Relaxed structures: Zn0.4375Mg0.5625S0.3125Se0.6875/Ge on Ge(110)

Each layer is strained to the substrate's lattice, and an alloy is one quasirandom cell.

Bulk Zn0.4375Mg0.5625S0.3125Se0.6875, strained in its (110) plane (9 Mg, 5 S, 11 Se and 7 Zn atoms), relaxed in r2SCAN+rVV10:
32
Lattice="7.9903 0 0 0 11.3 0 0 0 8.1775" pbc="T T T"
Mg 3.981 11.212 0.916
Se 1.964 4.233 0.962
Se 6.008 4.327 1.011
Zn 0.028 5.699 0.996
S 1.956 9.808 1.022
S 6.05 9.874 0.964
Zn 0.032 11.143 0.993
Mg 3.942 5.792 1.08
Se 7.983 1.243 2.999
Se 3.982 1.321 3.036
Mg 6.012 2.823 3.044
Zn 2.028 8.534 3.046
Mg 5.99 8.506 3.007
Mg 1.951 2.819 3.06
Se 0.087 7.038 3.063
S 3.939 7.194 3.054
Se 6.018 4.31 5.104
Zn 0.031 5.7 5.142
Mg 3.968 5.823 5.07
S 2.016 9.743 5.108
Mg 0.092 11.193 5.135
Se 1.977 4.225 5.187
Se 5.983 9.824 5.182
Mg 3.91 11.267 5.178
Se 0.055 1.338 7.223
S 3.925 1.405 7.154
Zn 2.028 2.778 7.18
Mg 5.938 2.8 7.156
Se 0.018 7.102 7.166
Se 3.984 7.22 7.186
Zn 6.03 8.529 7.239
Zn 1.968 8.577 7.175

A superlattice of the two layers (64 Ge, 18 Mg, 10 S, 22 Se and 14 Zn atoms), relaxed in r2SCAN:
128
Lattice="7.9903 0 0 0 11.3 0 0 0 32.3356" pbc="T T T"
Zn 0.031 11.149 0.887
Se 1.936 4.126 1.006
Se 6.057 4.15 1.015
Zn 0.02 5.687 0.954
S 6.07 9.74 0.961
Mg 3.977 11.05 1.032
Mg 3.979 5.633 1.121
S 1.925 9.679 1.075
Se 0.004 1.043 3.043
Mg 6.03 2.596 3.046
Mg 5.984 8.314 2.993
Se 3.983 1.141 3.149
Mg 1.951 2.613 3.069
Se 0.071 6.856 3.128
S 3.938 7.007 3.111
Zn 2.014 8.334 3.091
Se 6.014 4.11 5.08
Mg 3.969 5.615 5.102
S 2.01 9.558 5.134
Se 1.975 4.035 5.182
Zn 0.025 5.501 5.175
Se 5.97 9.632 5.17
Mg 0.08 10.992 5.163
Mg 3.901 11.069 5.262
Mg 5.94 2.603 7.132
Se 0.055 1.156 7.225
S 3.926 1.223 7.207
Zn 2.029 2.595 7.178
Se 0.008 6.906 7.186
Se 3.985 7.014 7.208
Zn 6.023 8.339 7.227
Zn 1.967 8.365 7.176
Se 1.971 4.042 9.136
S 6.034 9.705 9.114
Mg 3.964 11.034 9.141
Se 6.012 4.113 9.162
Zn 0.026 5.492 9.183
S 1.949 9.627 9.174
Zn 0.026 10.964 9.168
Mg 3.961 5.579 9.273
Mg 5.967 8.318 11.122
Se 0 1.046 11.187
Mg 1.964 2.611 11.213
Mg 6.018 2.61 11.183
Se 0.068 6.862 11.222
S 3.932 7 11.225
Zn 2.02 8.342 11.172
Se 3.987 1.123 11.267
Se 6.009 4.137 13.196
Mg 3.963 5.629 13.235
S 2.011 9.545 13.204
Se 1.981 4.053 13.298
Zn 0.03 5.502 13.285
Se 5.963 9.622 13.292
Mg 0.079 10.975 13.313
Mg 3.894 11.051 13.402
Se 0.081 1.299 15.318
Mg 5.914 2.692 15.277
Se 0.008 6.971 15.292
Zn 1.973 8.502 15.33
S 3.904 1.274 15.356
Zn 2.066 2.812 15.439
Se 3.983 7.035 15.387
Zn 6.014 8.449 15.436
Ge 2.012 4.318 17.298
Ge 5.98 4.319 17.265
Ge 1.985 9.961 17.253
Ge 5.993 9.98 17.275
Ge 3.978 0.073 17.416
Ge 7.987 5.696 17.438
Ge 0.004 0.064 17.469
Ge 3.999 5.72 17.489
Ge 3.998 1.628 19.327
Ge 7.982 1.637 19.349
Ge -0.001 7.275 19.321
Ge 1.995 8.687 19.342
Ge 1.998 3.034 19.366
Ge 5.988 3.057 19.35
Ge 3.99 7.283 19.361
Ge 5.989 8.692 19.352
Ge 3.997 0.193 21.319
Ge 7.986 0.199 21.335
Ge 3.995 5.847 21.347
Ge 7.987 5.848 21.325
Ge 1.993 10.088 21.348
Ge 1.996 4.436 21.362
Ge 5.991 4.432 21.365
Ge 5.995 10.081 21.359
Ge 0.001 1.609 23.335
Ge 3.996 1.61 23.321
Ge 0.001 7.263 23.327
Ge 3.995 7.267 23.339
Ge 1.997 3.023 23.355
Ge 5.994 3.023 23.36
Ge 1.997 8.678 23.354
Ge 5.995 8.675 23.358
Ge 0.004 0.198 25.332
Ge 3.997 0.198 25.321
Ge 2.002 4.441 25.348
Ge 0.004 5.852 25.328
Ge 3.997 5.853 25.332
Ge 5.994 4.442 25.352
Ge 2.001 10.083 25.365
Ge 5.995 10.085 25.358
Ge 0.006 1.626 27.314
Ge 4 1.611 27.314
Ge 2.008 3.03 27.346
Ge 5.993 3.03 27.35
Ge 4.001 7.245 27.339
Ge 0.005 7.257 27.331
Ge 2.008 8.665 27.376
Ge 5.994 8.665 27.358
Ge 0.007 0.218 29.299
Ge 4.003 0.231 29.325
Ge 2.005 4.45 29.348
Ge 0.007 5.859 29.335
Ge 6.001 10.119 29.335
Ge 6.002 4.444 29.357
Ge 4.004 5.872 29.36
Ge 2.004 10.118 29.366
Ge 2.006 2.849 31.206
Ge 6.004 2.851 31.225
Ge 6.005 8.563 31.232
Ge 2.001 8.557 31.278
Ge 0.014 1.44 31.401
Ge 4.001 1.466 31.429
Ge 0.004 7.157 31.402
Ge 4.009 7.181 31.424
